Relaxed structures: I4/mcm Mo5Ge3(100) on Fm-3m Cu(100)

1 cell of Mo5Ge3(100) on 8 of Cu(100), with [001] along [011]; the film is strained by +2.7% and +1.9% in the plane and −1.1% along its normal. The learned potential PET-MAD placed the film on the substrate, for up to three pairs of terminations. DFT then relaxed up to 6 Å on each side of the interface, with the rest of the substrate held and the rest of the film rigid, and the same atoms of each slab alone.

The interface (56 Cu, 18 Ge and 30 Mo atoms), relaxed in r2SCAN+rVV10:
104
Lattice="5.0479 0 0 0 10.0957 0 0 0 40.32" pbc="T T F"
Cu 0 2.523 7.092
Cu 2.524 2.523 7.092
Cu 0 5.047 7.092
Cu 2.524 5.047 7.092
Cu 0 7.571 7.092
Cu 2.524 7.571 7.092
Cu 0 10.095 7.092
Cu 2.524 10.095 7.092
Cu 1.261 1.261 8.81
Cu 3.785 1.261 8.81
Cu 1.261 3.784 8.81
Cu 3.785 3.784 8.81
Cu 1.261 6.308 8.81
Cu 3.785 6.308 8.81
Cu 1.261 8.832 8.81
Cu 3.785 8.832 8.81
Cu 0.001 0.001 10.588
Cu 2.525 0.001 10.588
Cu 0.001 2.525 10.588
Cu 2.525 2.525 10.588
Cu 0.001 5.049 10.588
Cu 2.525 5.049 10.588
Cu 0.001 7.573 10.588
Cu 2.525 7.573 10.588
Cu 1.262 1.262 12.342
Cu 3.786 1.262 12.342
Cu 1.262 3.786 12.342
Cu 3.786 3.786 12.342
Cu 1.262 6.31 12.342
Cu 3.786 6.31 12.342
Cu 1.262 8.834 12.342
Cu 3.786 8.834 12.342
Cu 0.001 0.068 14.081
Cu 2.524 0.068 14.081
Cu 2.523 2.525 14.142
Cu 5.047 2.524 14.142
Cu 0 4.981 14.081
Cu 2.525 4.981 14.081
Cu 0.001 7.572 14.144
Cu 2.525 7.572 14.143
Cu 1.263 6.136 15.802
Cu 3.787 6.146 15.789
Cu 1.263 8.999 15.789
Cu 3.787 9.009 15.802
Cu 1.261 1.319 16
Cu 3.784 1.326 16.008
Cu 1.26 3.724 16.009
Cu 3.784 3.731 16.001
Cu 0.001 7.573 17.194
Cu 2.525 7.573 17.194
Cu 2.53 0.064 17.78
Cu 5.045 0.064 17.78
Cu 0.006 4.986 17.782
Cu 2.52 4.987 17.781
Cu 2.517 2.526 17.903
Cu 5.04 2.524 17.903
Mo 1.264 6.807 19.253
Mo 3.787 8.343 19.252
Ge 3.787 5.739 19.773
Ge 1.263 9.412 19.773
Mo 3.787 0.261 20.744
Mo 1.264 4.794 20.744
Ge 0.001 2.527 21.182
Ge 2.525 2.527 21.179
Mo 0.001 7.575 21.503
Mo 2.525 7.576 21.504
Mo 1.263 0.22 22.178
Mo 3.788 4.835 22.178
Ge 1.264 5.863 23.081
Ge 3.787 9.288 23.081
Mo 3.786 1.79 23.604
Mo 1.264 3.265 23.605
Mo 3.787 6.769 24.064
Mo 1.264 8.383 24.064
Ge 1.261 0.824 24.622
Ge 3.791 4.231 24.621
Mo 1.264 5.242 25.534
Mo 3.786 9.91 25.535
Mo 0.001 2.526 26.266
Mo 2.526 2.529 26.266
Ge 0.002 7.577 26.267
Ge 2.525 7.576 26.269
Mo 3.787 5.238 27
Mo 1.265 9.914 26.999
Ge 3.79 0.824 27.912
Ge 1.261 4.231 27.912
Mo 1.262 6.775 28.495
Mo 3.791 8.378 28.493
Mo 1.265 1.8 28.924
Mo 3.785 3.254 28.919
Ge 3.788 5.874 29.437
Ge 1.267 9.283 29.438
Mo 3.789 0.222 30.416
Mo 1.262 4.84 30.415
Mo 0.003 7.579 31.089
Mo 2.529 7.577 31.088
Ge 0.002 2.532 31.292
Ge 2.526 2.528 31.291
Mo 1.264 0.185 31.747
Mo 3.788 4.874 31.746
Ge 1.269 5.737 32.858
Ge 3.79 9.415 32.859
Mo 3.789 6.864 33.33
Mo 1.265 8.288 33.33

The strained slab of I4/mcm Mo5Ge3(100) alone (18 Ge and 30 Mo atoms), relaxed in r2SCAN+rVV10:
48
Lattice="5.0479 0 0 0 10.0957 0 0 0 28" pbc="T T F"
Mo 1.264 6.767 6.986
Mo 3.788 8.384 6.986
Ge 3.788 5.759 7.349
Ge 1.264 9.392 7.349
Mo 3.788 0.183 8.561
Mo 1.264 4.872 8.561
Ge 0.002 2.528 8.957
Ge 2.526 2.528 8.953
Mo 0.002 7.576 9.164
Mo 2.526 7.575 9.164
Mo 1.265 0.185 9.875
Mo 3.788 4.87 9.875
Ge 1.265 5.905 10.838
Ge 3.788 9.247 10.838
Mo 3.786 1.789 11.37
Mo 1.266 3.266 11.371
Mo 3.788 6.764 11.787
Mo 1.265 8.387 11.787
Ge 1.262 0.824 12.354
Ge 3.791 4.231 12.354
Mo 1.265 5.242 13.267
Mo 3.787 9.91 13.268
Mo 0.002 2.526 13.999
Mo 2.527 2.528 13.999
Ge 0.002 7.577 13.999
Ge 2.526 7.576 14.002
Mo 3.788 5.238 14.733
Mo 1.266 9.914 14.732
Ge 3.791 0.823 15.645
Ge 1.262 4.231 15.645
Mo 1.263 6.775 16.227
Mo 3.791 8.378 16.226
Mo 1.266 1.8 16.656
Mo 3.786 3.254 16.652
Ge 3.789 5.874 17.17
Ge 1.268 9.283 17.171
Mo 3.79 0.222 18.149
Mo 1.263 4.839 18.147
Mo 0.004 7.579 18.822
Mo 2.53 7.577 18.821
Ge 0.003 2.532 19.025
Ge 2.526 2.528 19.023
Mo 1.265 0.185 19.48
Mo 3.788 4.874 19.479
Ge 1.27 5.737 20.591
Ge 3.79 9.414 20.591
Mo 3.789 6.864 21.063
Mo 1.265 8.287 21.063
